Relaxed structures: Pm-3m LuMg(100) on Fm-3m BaO(100)

9 cells of LuMg(100) on 8 of BaO(100), with [001] along [001]; the film is strained by −0.9% and −0.9% in the plane and +1.0% along its normal. The learned potential PET-MAD placed the film on the substrate, for up to three pairs of terminations. DFT then relaxed up to 6 Å on each side of the interface, with the rest of the substrate held and the rest of the film rigid, and the same atoms of each slab alone.

The interface (56 Ba, 36 Lu, 36 Mg and 56 O atoms), relaxed in r2SCAN+rVV10:
184
Lattice="7.8013 7.8013 0 -7.8013 7.8013 0 0 0 46.08" pbc="T T F"
Ba -0.001 3.9 6.686
Ba 3.9 3.899 6.686
Ba -3.901 7.8 6.686
Ba -0.001 7.8 6.686
Ba 3.9 7.8 6.686
Ba 7.801 7.8 6.686
Ba 0 11.701 6.686
Ba 3.9 11.701 6.686
O -1.955 5.843 6.824
O 1.946 5.843 6.824
O -5.856 9.743 6.824
O -1.955 9.743 6.824
O 1.945 9.743 6.824
O 5.846 9.743 6.824
O -1.955 13.644 6.824
O 1.946 13.644 6.824
Ba -1.947 1.954 9.415
Ba 1.953 1.954 9.415
O -0.007 3.905 9.357
O 3.893 3.905 9.357
Ba -5.848 5.855 9.415
Ba -1.947 5.855 9.415
Ba 1.953 5.855 9.415
Ba 5.854 5.855 9.415
O -3.908 7.806 9.357
O -0.007 7.806 9.357
O 3.893 7.806 9.357
O 7.794 7.806 9.357
Ba -1.947 9.755 9.415
Ba 1.953 9.755 9.415
O -0.007 11.706 9.357
O 3.893 11.706 9.357
Ba 0 0 12.196
O -1.95 1.95 12.196
O 1.95 1.95 12.196
Ba -3.901 3.901 12.196
Ba 0 3.901 12.196
Ba 3.901 3.901 12.196
O -5.851 5.851 12.196
O -1.95 5.851 12.196
O 1.95 5.851 12.196
O 5.851 5.851 12.196
Ba -3.901 7.801 12.196
Ba 0 7.801 12.196
Ba 3.901 7.801 12.196
O -1.95 9.752 12.196
O 1.95 9.752 12.196
Ba 0 11.702 12.196
O 0 0 14.954
Ba -1.95 1.95 14.954
Ba 1.95 1.95 14.954
O -3.901 3.901 14.954
O 0 3.901 14.954
O 3.901 3.901 14.954
Ba -5.851 5.851 14.954
Ba -1.95 5.851 14.954
Ba 1.95 5.851 14.954
Ba 5.851 5.851 14.954
O -3.901 7.801 14.954
O 0 7.801 14.954
O 3.901 7.801 14.954
Ba -1.95 9.752 14.954
Ba 1.95 9.752 14.954
O 0 11.702 14.954
Ba 0 0 17.712
O -1.95 1.95 17.712
O 1.95 1.95 17.712
Ba -3.901 3.901 17.712
Ba 0 3.901 17.712
Ba 3.901 3.901 17.712
O -5.851 5.851 17.712
O -1.95 5.851 17.712
O 1.95 5.851 17.712
O 5.851 5.851 17.712
Ba -3.901 7.801 17.712
Ba 0 7.801 17.712
Ba 3.901 7.801 17.712
O -1.95 9.752 17.712
O 1.95 9.752 17.712
Ba 0 11.702 17.712
Ba 1.966 5.871 20.35
Ba 1.932 1.959 20.416
Ba -5.861 5.89 20.427
Ba -1.929 5.869 20.408
Ba 5.857 5.895 20.407
Ba -1.954 9.761 20.44
Ba 1.966 9.763 20.406
Ba -1.92 1.939 20.458
O -3.891 3.921 20.471
O -3.902 7.799 20.493
O -0.013 7.847 20.451
O 3.943 7.851 20.534
O -3.869 11.689 20.485
O 0.002 11.732 20.465
O 0.012 0.013 20.617
O -0.028 3.861 20.594
O 1.963 5.87 22.849
Ba -3.821 3.925 23.06
Ba 3.827 4.031 23.102
Ba 0.128 7.767 23.082
Ba -0.021 11.831 23.094
Ba -3.983 7.857 23.186
Ba 0.135 4.028 23.279
Ba 3.848 7.748 23.279
O -1.967 9.793 23.373
O 1.929 9.829 23.426
Ba -0.027 0.077 23.459
O -1.863 5.928 23.506
O -5.755 5.799 23.551
O -1.987 2.033 23.674
O 2.007 2.104 23.729
O 5.794 5.833 23.689
Lu -1.889 9.729 25.404
Lu -1.876 6.112 25.531
Lu 1.685 9.923 25.453
Lu -5.531 5.541 25.586
Lu -2.206 2.231 25.698
Lu -2.059 13.352 25.724
Lu -5.563 9.951 25.762
Mg 2.404 7.048 26.533
Mg -7.517 7.609 26.905
Lu -4.228 7.659 27.586
Mg -0.16 7.928 27.806
Mg 0.146 12.325 27.852
Mg 3.087 4.669 27.979
Lu 5.146 7.754 28.015
Mg 0.01 2.542 28.091
Mg -2.575 4.696 28.182
Mg 2.997 10.244 28.24
Mg -2.445 10.314 28.389
Lu 0.226 5.061 30.008
Lu 2.717 7.554 30.08
Lu -5.088 10.058 30.06
Lu -2.324 12.88 30.135
Lu 2.711 12.889 30.052
Lu 0.197 15.344 30.062
Lu -2.358 7.535 30.179
Lu 0.234 10.163 30.172
Lu 5.444 10.128 30.261
Mg 0.202 2.374 31.968
Mg -2.398 4.975 31.968
Mg 2.803 4.975 31.968
Mg -4.999 7.575 31.968
Mg 0.202 7.575 31.968
Mg 5.403 7.575 31.968
Mg -2.398 10.176 31.968
Mg 2.803 10.176 31.968
Mg 0.202 12.776 31.968
Lu 0.202 4.975 33.841
Lu -2.398 7.575 33.841
Lu 2.803 7.575 33.841
Lu -4.999 10.176 33.841
Lu 0.202 10.176 33.841
Lu 5.403 10.176 33.841
Lu -2.398 12.776 33.841
Lu 2.803 12.776 33.841
Lu 0.202 15.377 33.841
Mg 0.204 2.374 35.671
Mg -2.397 4.975 35.671
Mg 2.804 4.975 35.671
Mg -4.997 7.575 35.671
Mg 0.204 7.575 35.671
Mg 5.405 7.575 35.671
Mg -2.397 10.175 35.671
Mg 2.804 10.175 35.671
Mg 0.204 12.776 35.671
Lu 0.203 4.975 37.538
Lu -2.397 7.575 37.538
Lu 2.804 7.575 37.538
Lu -4.997 10.175 37.538
Lu 0.203 10.175 37.538
Lu 5.404 10.176 37.538
Lu -2.397 12.776 37.538
Lu 2.804 12.776 37.538
Lu 0.203 15.376 37.538
Mg 0.202 2.373 39.46
Mg -2.398 4.973 39.46
Mg 2.803 4.973 39.46
Mg -4.999 7.574 39.46
Mg 0.202 7.574 39.46
Mg 5.403 7.574 39.46
Mg -2.398 10.174 39.46
Mg 2.803 10.174 39.46
Mg 0.202 12.775 39.46

The strained slab of Pm-3m LuMg(100) alone (36 Lu and 36 Mg atoms), relaxed in r2SCAN+rVV10:
72
Lattice="7.8013 7.8013 0 -7.8013 7.8013 0 0 0 26.88" pbc="T T F"
Mg 0.071 15.487 6.697
Lu -2.448 2.529 7.011
Lu -5 5.007 7.025
Mg 2.765 7.687 7.025
Lu -5 10.367 7.024
Lu -2.448 12.845 7.012
Lu 0.179 5.114 7.082
Lu -2.413 7.688 7.073
Lu 0.179 10.26 7.082
Lu -5.248 7.687 8.708
Mg 0.161 2.322 8.782
Mg -2.449 5.107 8.847
Mg 2.824 5.205 8.832
Lu 5.492 7.687 8.75
Mg 2.825 10.168 8.833
Mg -2.449 10.267 8.847
Mg 0.161 13.053 8.782
Mg 0.236 7.687 8.873
Lu -2.414 2.498 10.709
Lu -5.021 5.061 10.672
Lu 0.172 5.056 10.681
Lu -2.444 7.687 10.661
Lu -5.021 10.313 10.672
Lu 0.172 10.318 10.681
Lu -2.414 12.876 10.71
Lu -7.613 7.687 10.85
Lu 2.818 7.686 10.757
Mg 0.182 2.486 12.587
Mg -2.418 5.086 12.587
Mg 2.783 5.086 12.587
Mg -5.018 7.687 12.587
Mg 0.182 7.687 12.587
Mg 5.383 7.687 12.587
Mg -2.418 10.287 12.587
Mg 2.783 10.287 12.587
Mg 0.182 12.888 12.587
Lu -2.418 2.486 14.461
Lu -5.018 5.086 14.461
Lu 0.182 5.086 14.461
Lu -7.619 7.687 14.461
Lu -2.418 7.687 14.461
Lu 2.783 7.687 14.461
Lu -5.019 10.287 14.461
Lu 0.182 10.287 14.461
Lu -2.418 12.888 14.461
Mg 0.184 2.486 16.291
Mg -2.416 5.086 16.291
Mg 2.784 5.086 16.291
Mg -5.017 7.687 16.291
Mg 0.184 7.687 16.291
Mg 5.385 7.687 16.291
Mg -2.416 10.287 16.291
Mg 2.784 10.287 16.291
Mg 0.184 12.888 16.291
Lu -2.417 2.486 18.158
Lu -5.017 5.086 18.158
Lu 0.184 5.086 18.158
Lu -7.618 7.687 18.158
Lu -2.417 7.687 18.158
Lu 2.784 7.687 18.158
Lu -5.017 10.287 18.158
Lu 0.184 10.287 18.158
Lu -2.417 12.888 18.158
Mg 0.182 2.485 20.08
Mg -2.418 5.085 20.08
Mg 2.783 5.085 20.08
Mg -5.019 7.686 20.08
Mg 0.182 7.686 20.08
Mg 5.383 7.686 20.08
Mg -2.418 10.286 20.08
Mg 2.783 10.286 20.08
Mg 0.182 12.886 20.08

The interface (56 Ba, 36 Lu, 36 Mg and 56 O atoms), relaxed in r2SCAN+rVV10:
184
Lattice="7.8013 7.8013 0 -7.8013 7.8013 0 0 0 46.08" pbc="T T F"
Ba -0.001 3.9 6.793
Ba 3.9 3.899 6.793
Ba -3.901 7.8 6.793
Ba -0.001 7.8 6.793
Ba 3.9 7.8 6.793
Ba 7.801 7.8 6.793
Ba 0 11.701 6.793
Ba 3.9 11.701 6.793
O -1.955 5.843 6.931
O 1.946 5.843 6.931
O -5.856 9.743 6.931
O -1.955 9.743 6.931
O 1.945 9.743 6.931
O 5.846 9.743 6.931
O -1.955 13.644 6.931
O 1.946 13.644 6.931
Ba -1.947 1.954 9.522
Ba 1.953 1.954 9.522
O -0.007 3.905 9.464
O 3.893 3.905 9.464
Ba -5.848 5.855 9.522
Ba -1.947 5.855 9.522
Ba 1.953 5.855 9.522
Ba 5.854 5.855 9.522
O -3.908 7.806 9.464
O -0.007 7.806 9.464
O 3.893 7.806 9.464
O 7.794 7.806 9.464
Ba -1.947 9.755 9.522
Ba 1.953 9.755 9.522
O -0.007 11.706 9.464
O 3.893 11.706 9.464
Ba 0 0 12.302
O -1.95 1.95 12.302
O 1.95 1.95 12.302
Ba -3.901 3.901 12.302
Ba 0 3.901 12.302
Ba 3.901 3.901 12.302
O -5.851 5.851 12.302
O -1.95 5.851 12.302
O 1.95 5.851 12.302
O 5.851 5.851 12.302
Ba -3.901 7.801 12.302
Ba 0 7.801 12.302
Ba 3.901 7.801 12.302
O -1.95 9.752 12.302
O 1.95 9.752 12.302
Ba 0 11.702 12.302
O 0 0 15.061
Ba -1.95 1.95 15.061
Ba 1.95 1.95 15.061
O -3.901 3.901 15.061
O 0 3.901 15.061
O 3.901 3.901 15.061
Ba -5.851 5.851 15.061
Ba -1.95 5.851 15.061
Ba 1.95 5.851 15.061
Ba 5.851 5.851 15.061
O -3.901 7.801 15.061
O 0 7.801 15.061
O 3.901 7.801 15.061
Ba -1.95 9.752 15.061
Ba 1.95 9.752 15.061
O 0 11.702 15.061
Ba 0 0 17.819
O -1.95 1.95 17.819
O 1.95 1.95 17.819
Ba -3.901 3.901 17.819
Ba 0 3.901 17.819
Ba 3.901 3.901 17.819
O -5.851 5.851 17.819
O -1.95 5.851 17.819
O 1.95 5.851 17.819
O 5.851 5.851 17.819
Ba -3.901 7.801 17.819
Ba 0 7.801 17.819
Ba 3.901 7.801 17.819
O -1.95 9.752 17.819
O 1.95 9.752 17.819
Ba 0 11.702 17.819
Ba 1.962 1.963 20.536
Ba 1.966 5.837 20.537
Ba 5.839 5.837 20.536
Ba -1.961 9.761 20.535
O -3.898 11.7 20.535
O -0.098 3.898 20.616
Ba -5.864 5.863 20.627
Ba -1.929 5.863 20.635
O -3.898 7.696 20.621
O -7.792 7.794 20.622
O -0.002 7.8 20.621
O 3.902 7.898 20.615
Ba 1.936 9.729 20.639
Ba 5.873 9.728 20.646
O 0.105 11.7 20.619
O -3.898 3.897 20.748
O 1.952 5.849 23.018
O -5.832 9.76 23.019
O -1.962 9.764 23.019
O -1.949 13.644 23.019
Ba -3.904 7.939 23.348
Ba -0.139 11.707 23.348
Ba -3.894 3.892 23.431
Ba 0.152 3.906 23.356
Ba 3.898 7.648 23.358
Ba -0.006 7.801 23.405
Ba -3.89 11.687 23.384
Ba 0.014 15.587 23.405
O -1.896 5.884 23.673
O 1.909 9.691 23.665
O 5.918 9.683 23.653
O 1.922 13.679 23.687
Mg -1.827 1.828 25.674
Mg -5.909 5.909 25.714
Mg -1.861 5.93 25.698
Mg 1.857 9.65 25.688
Mg 1.566 3.77 26.546
Mg 3.983 6.197 26.54
Mg -3.824 9.196 26.574
Mg -1.434 11.576 26.566
Mg 3.946 11.63 26.771
Lu -1.162 3.818 28.23
Lu 1.29 6.474 28.178
Lu -6.524 8.919 28.198
Lu -1.147 8.912 28.203
Lu 3.953 8.931 28.221
Lu -1.159 14.284 28.19
Lu -3.848 6.493 28.265
Lu 1.275 11.619 28.257
Lu -3.846 11.616 28.457
Mg 1.336 3.803 30.105
Mg 3.962 6.434 30.103
Mg -3.838 8.995 30.109
Mg 1.376 9.01 30.148
Mg 6.546 9.018 30.142
Mg -1.226 11.604 30.108
Mg 3.964 11.601 30.051
Mg -1.242 6.393 30.152
Mg 1.363 14.202 30.159
Lu -1.24 3.805 31.973
Lu -3.841 6.406 31.973
Lu 1.36 6.406 31.973
Lu -6.441 9.006 31.973
Lu -1.24 9.006 31.973
Lu 3.961 9.006 31.973
Lu -3.841 11.607 31.973
Lu 1.36 11.607 31.973
Lu -1.24 14.207 31.973
Mg 1.36 3.805 33.846
Mg -1.24 6.406 33.846
Mg 3.961 6.406 33.846
Mg -3.84 9.006 33.846
Mg 1.36 9.006 33.846
Mg 6.561 9.006 33.846
Mg -1.24 11.607 33.846
Mg 3.961 11.607 33.846
Mg 1.36 14.207 33.846
Lu -1.242 3.806 35.687
Lu -3.842 6.406 35.687
Lu 1.359 6.406 35.687
Lu -6.443 9.007 35.687
Lu -1.242 9.007 35.687
Lu 3.959 9.007 35.687
Lu -3.842 11.607 35.687
Lu 1.359 11.607 35.687
Lu -1.242 14.208 35.687
Mg 1.362 3.808 37.529
Mg -1.238 6.409 37.529
Mg 3.963 6.409 37.529
Mg -3.839 9.009 37.529
Mg 1.362 9.009 37.529
Mg 6.563 9.009 37.529
Mg -1.238 11.61 37.529
Mg 3.963 11.61 37.529
Mg 1.362 14.21 37.529
Lu -1.237 3.806 39.374
Lu -3.838 6.407 39.374
Lu 1.363 6.407 39.374
Lu -6.438 9.007 39.374
Lu -1.237 9.007 39.374
Lu 3.964 9.007 39.374
Lu -3.837 11.608 39.374
Lu 1.363 11.608 39.374
Lu -1.237 14.208 39.374

The strained slab of Pm-3m LuMg(100) alone (36 Lu and 36 Mg atoms), relaxed in r2SCAN+rVV10:
72
Lattice="7.8013 7.8013 0 -7.8013 7.8013 0 0 0 26.88" pbc="T T F"
Mg 1.369 3.784 6.838
Mg -1.234 6.389 6.839
Mg 3.968 6.386 6.839
Mg -3.832 8.987 6.84
Mg 1.366 8.986 6.839
Mg 6.569 8.987 6.839
Mg -1.233 11.585 6.839
Mg 3.969 11.588 6.839
Mg 1.369 14.188 6.839
Lu -1.232 3.787 8.841
Lu -3.833 6.386 8.842
Lu 1.367 6.385 8.841
Lu -6.433 8.987 8.842
Lu -1.233 8.987 8.842
Lu 3.968 8.986 8.841
Lu -3.833 11.588 8.842
Lu 1.368 11.588 8.841
Lu -1.232 14.188 8.841
Mg 1.368 3.786 10.708
Mg -1.233 6.387 10.708
Mg 3.968 6.387 10.707
Mg -3.833 8.987 10.708
Mg 1.368 8.987 10.707
Mg 6.569 8.987 10.707
Mg -1.233 11.588 10.707
Mg 3.969 11.587 10.707
Mg 1.368 14.188 10.707
Lu -1.233 3.786 12.547
Lu -3.833 6.386 12.547
Lu 1.368 6.386 12.547
Lu -6.434 8.987 12.547
Lu -1.233 8.987 12.547
Lu 3.968 8.987 12.547
Lu -3.833 11.587 12.547
Lu 1.368 11.587 12.547
Lu -1.233 14.188 12.547
Mg 1.368 3.786 14.421
Mg -1.233 6.386 14.421
Mg 3.968 6.386 14.421
Mg -3.833 8.987 14.421
Mg 1.368 8.987 14.421
Mg 6.569 8.987 14.421
Mg -1.233 11.587 14.421
Mg 3.968 11.587 14.421
Mg 1.368 14.188 14.421
Lu -1.235 3.786 16.262
Lu -3.835 6.387 16.262
Lu 1.366 6.387 16.262
Lu -6.436 8.987 16.262
Lu -1.235 8.987 16.262
Lu 3.966 8.987 16.262
Lu -3.835 11.588 16.262
Lu 1.366 11.588 16.262
Lu -1.235 14.188 16.262
Mg 1.37 3.789 18.104
Mg -1.231 6.389 18.104
Mg 3.97 6.389 18.104
Mg -3.831 8.99 18.104
Mg 1.37 8.99 18.104
Mg 6.57 8.99 18.104
Mg -1.231 11.59 18.104
Mg 3.97 11.59 18.104
Mg 1.37 14.191 18.104
Lu -1.23 3.787 19.949
Lu -3.83 6.388 19.949
Lu 1.371 6.388 19.949
Lu -6.431 8.988 19.949
Lu -1.23 8.988 19.949
Lu 3.971 8.988 19.949
Lu -3.83 11.588 19.949
Lu 1.371 11.588 19.949
Lu -1.23 14.189 19.949
